Relaxed surfaces of Cu3Ti (P63/mmc)

Miller indices refer to the conventional cell with roughly a = 2.6 Å, c = 16.8 Å. A slab's termination, or an adsorbate's site, needn't be the most stable one. Unless it was free, the lattice is the bulk crystal's, which may come from another functional.

A (0001) slab (6 Cu and 2 Ti atoms), relaxed in r2SCAN with the first 4 atoms held:
8
Lattice="2.6193 0 0 -1.3097 2.2684 0 0 0 29.8239" pbc="T T F"
Ti 1.31 0.756 11.639
Cu 0 1.512 13.896
Cu 0 0 15.928
Cu 1.31 0.756 17.961
Cu 0 0 7.395
Cu 0 1.512 9.396
Ti 0 1.512 20.211
Cu 1.31 0.756 22.406

A (0001) slab with H added as an adsorbate (24 Cu, 1 H and 8 Ti atoms), relaxed in r2SCAN with the first 24 atoms held:
33
Lattice="5.2387 0 0 -2.6193 4.5368 0 0 0 29.8239" pbc="T T F"
Cu 1.31 0.756 6.168
Cu 3.929 0.756 6.168
Cu 0 3.025 6.168
Cu 2.619 3.025 6.168
Ti 0 1.512 8.363
Ti 2.619 1.512 8.363
Ti -1.31 3.781 8.363
Ti 1.31 3.781 8.363
Cu 1.31 0.756 10.613
Cu 3.929 0.756 10.613
Cu 0 3.025 10.613
Cu 2.619 3.025 10.613
Cu 0 0 12.646
Cu 2.619 0 12.646
Cu -1.31 2.268 12.646
Cu 1.31 2.268 12.646
Cu 0 1.512 14.678
Cu 2.619 1.512 14.678
Cu -1.31 3.781 14.678
Cu 1.31 3.781 14.678
Ti 1.31 0.756 16.935
Ti 3.929 0.756 16.935
Ti 0 3.025 16.935
Ti 2.619 3.025 16.935
Cu 0 1.498 19.161
Cu 2.619 1.512 19.233
Cu -1.322 3.788 19.161
Cu 1.322 3.788 19.161
Cu 0 0 21.162
Cu 2.619 0.011 21.215
Cu 1.319 2.263 21.215
Cu 3.92 2.263 21.215
H 0 3.025 22.005

A (0001) slab with H added as an adsorbate (24 Cu, 1 H and 8 Ti atoms), relaxed in r2SCAN with the first 24 atoms held:
33
Lattice="5.2387 0 0 -2.6193 4.5368 0 0 0 29.8239" pbc="T T F"
Cu 1.31 0.756 6.168
Cu 3.929 0.756 6.168
Cu 0 3.025 6.168
Cu 2.619 3.025 6.168
Ti 0 1.512 8.363
Ti 2.619 1.512 8.363
Ti -1.31 3.781 8.363
Ti 1.31 3.781 8.363
Cu 1.31 0.756 10.613
Cu 3.929 0.756 10.613
Cu 0 3.025 10.613
Cu 2.619 3.025 10.613
Cu 0 0 12.646
Cu 2.619 0 12.646
Cu -1.31 2.268 12.646
Cu 1.31 2.268 12.646
Cu 0 1.512 14.678
Cu 2.619 1.512 14.678
Cu -1.31 3.781 14.678
Cu 1.31 3.781 14.678
Ti 1.31 0.756 16.935
Ti 3.929 0.756 16.935
Ti 0 3.025 16.935
Ti 2.619 3.025 16.935
Cu 0 1.512 19.131
Cu 2.619 1.521 19.192
Cu -1.317 3.776 19.192
Cu 1.317 3.776 19.192
Cu 2.619 0 21.164
Cu 1.316 2.272 21.215
Cu 3.922 2.272 21.215
Cu 2.619 4.529 21.215
H 0 1.512 22.012

A (0001) slab with H added as an adsorbate (24 Cu, 1 H and 8 Ti atoms), relaxed in r2SCAN with the first 24 atoms held:
33
Lattice="5.2387 0 0 -2.6193 4.5368 0 0 0 29.8239" pbc="T T F"
Cu 0 0 6.145
Cu 2.619 0 6.145
Cu -1.31 2.268 6.145
Cu 1.31 2.268 6.145
Cu 0 1.512 8.146
Cu 2.619 1.512 8.146
Cu -1.31 3.781 8.146
Cu 1.31 3.781 8.146
Ti 1.31 0.756 10.389
Ti 3.929 0.756 10.389
Ti 0 3.025 10.389
Ti 2.619 3.025 10.389
Cu 0 1.512 12.646
Cu 2.619 1.512 12.646
Cu -1.31 3.781 12.646
Cu 1.31 3.781 12.646
Cu 0 0 14.678
Cu 2.619 0 14.678
Cu -1.31 2.268 14.678
Cu 1.31 2.268 14.678
Cu 1.31 0.756 16.711
Cu 3.929 0.756 16.711
Cu 0 3.025 16.711
Cu 2.619 3.025 16.711
Ti 0 1.512 18.878
Ti 2.619 1.507 18.992
Ti -1.305 3.783 18.992
Ti 1.305 3.783 18.992
Cu 2.619 3.025 21.149
Cu 1.255 0.788 21.2
Cu 3.984 0.788 21.2
Cu 0 2.961 21.2
H 0 1.512 22.266

A (0001) slab with OH added as an adsorbate (24 Cu, 1 H, 1 O and 8 Ti atoms), relaxed in r2SCAN with the first 24 atoms held:
34
Lattice="5.2387 0 0 -2.6193 4.5368 0 0 0 29.8239" pbc="T T F"
Cu 0 0 6.145
Cu 2.619 0 6.145
Cu -1.31 2.268 6.145
Cu 1.31 2.268 6.145
Cu 0 1.512 8.146
Cu 2.619 1.512 8.146
Cu -1.31 3.781 8.146
Cu 1.31 3.781 8.146
Ti 1.31 0.756 10.389
Ti 3.929 0.756 10.389
Ti 0 3.025 10.389
Ti 2.619 3.025 10.389
Cu 0 1.512 12.646
Cu 2.619 1.512 12.646
Cu -1.31 3.781 12.646
Cu 1.31 3.781 12.646
Cu 0 0 14.678
Cu 2.619 0 14.678
Cu -1.31 2.268 14.678
Cu 1.31 2.268 14.678
Cu 1.31 0.756 16.711
Cu 3.929 0.756 16.711
Cu 0 3.025 16.711
Cu 2.619 3.025 16.711
Ti 0 1.503 18.936
Ti -1.318 3.786 18.936
Ti 1.318 3.786 18.936
Ti 2.619 1.513 19.062
Cu 0 3.025 21.065
Cu 1.315 0.76 21.204
Cu 3.923 0.76 21.204
Cu 2.619 3.017 21.205
O 0 0 22.606
H 0 0.001 23.567

A (0001) slab with OH added as an adsorbate (24 Cu, 1 H, 1 O and 8 Ti atoms), relaxed in r2SCAN with the first 24 atoms held:
34
Lattice="5.2387 0 0 -2.6193 4.5368 0 0 0 29.8239" pbc="T T F"
Cu 0 0 6.145
Cu 2.619 0 6.145
Cu -1.31 2.268 6.145
Cu 1.31 2.268 6.145
Cu 0 1.512 8.146
Cu 2.619 1.512 8.146
Cu -1.31 3.781 8.146
Cu 1.31 3.781 8.146
Ti 1.31 0.756 10.389
Ti 3.929 0.756 10.389
Ti 0 3.025 10.389
Ti 2.619 3.025 10.389
Cu 0 1.512 12.646
Cu 2.619 1.512 12.646
Cu -1.31 3.781 12.646
Cu 1.31 3.781 12.646
Cu 0 0 14.678
Cu 2.619 0 14.678
Cu -1.31 2.268 14.678
Cu 1.31 2.268 14.678
Cu 1.31 0.756 16.711
Cu 3.929 0.756 16.711
Cu 0 3.025 16.711
Cu 2.619 3.025 16.711
Ti 0 1.512 18.914
Ti 2.619 1.493 18.98
Ti -1.292 3.791 18.981
Ti 1.292 3.791 18.981
Cu 2.619 3.025 21.085
Cu 1.307 0.758 21.195
Cu 3.932 0.758 21.195
Cu 0 3.02 21.195
O 0 1.513 22.621
H 0 1.517 23.582
